Relaxed structures: P6/mmm MgB2(0001) on P63/mmc WB2(0001)

1 cell of MgB2(0001) on 1 of WB2(0001), with [2-1-10] along [11-20]; the film is strained by −2.0% and −2.0% in the plane and +0.4% along its normal. The learned potential PET-MAD placed the film on the substrate, for up to three pairs of terminations. DFT then relaxed up to 6 Å on each side of the interface, with the rest of the substrate held and the rest of the film rigid, and the same atoms of each slab alone.

The interface (16 B, 4 Mg and 4 W atoms), relaxed in r2SCAN+rVV10:
24
Lattice="3.0059 0 0 -1.5029 2.6031 0 0 0 40.32" pbc="T T F"
B 0.001 1.734 7.118
B -1.501 2.602 7.131
W 1.506 0.869 8.697
B 0 1.735 10.285
B 1.503 0.865 10.935
W 0 1.735 12.496
B 0 0 14.089
B 1.503 0.868 14.089
W -0.001 1.736 15.678
B 1.498 0.871 17.266
B -0.007 1.739 17.906
W 1.498 0.871 19.457
B 3.002 0.002 21.089
B -0.003 1.737 21.094
Mg 1.497 0.872 22.976
B -0.023 1.749 24.666
B -1.496 2.6 24.663
Mg 1.496 0.873 26.436
B 2.999 0.005 28.189
B -0.007 1.74 28.189
Mg 1.496 0.875 29.89
B 2.999 0.005 31.634
B -0.006 1.74 31.633
Mg 1.497 0.874 33.323

The strained slab of P6/mmm MgB2(0001) alone (8 B and 4 Mg atoms), relaxed in r2SCAN+rVV10:
12
Lattice="3.0059 0 0 -1.5029 2.6031 0 0 0 25.6" pbc="T T F"
B 2.99 0.013 6.659
B 0.014 1.731 6.659
Mg 1.502 0.872 8.376
B -0.016 1.748 10.172
B -1.49 2.599 10.172
Mg 1.502 0.872 11.937
B -0.001 0.004 13.69
B -0.001 1.739 13.69
Mg 1.502 0.875 15.391
B -0.001 0.005 17.135
B 0 1.74 17.134
Mg 1.503 0.873 18.824
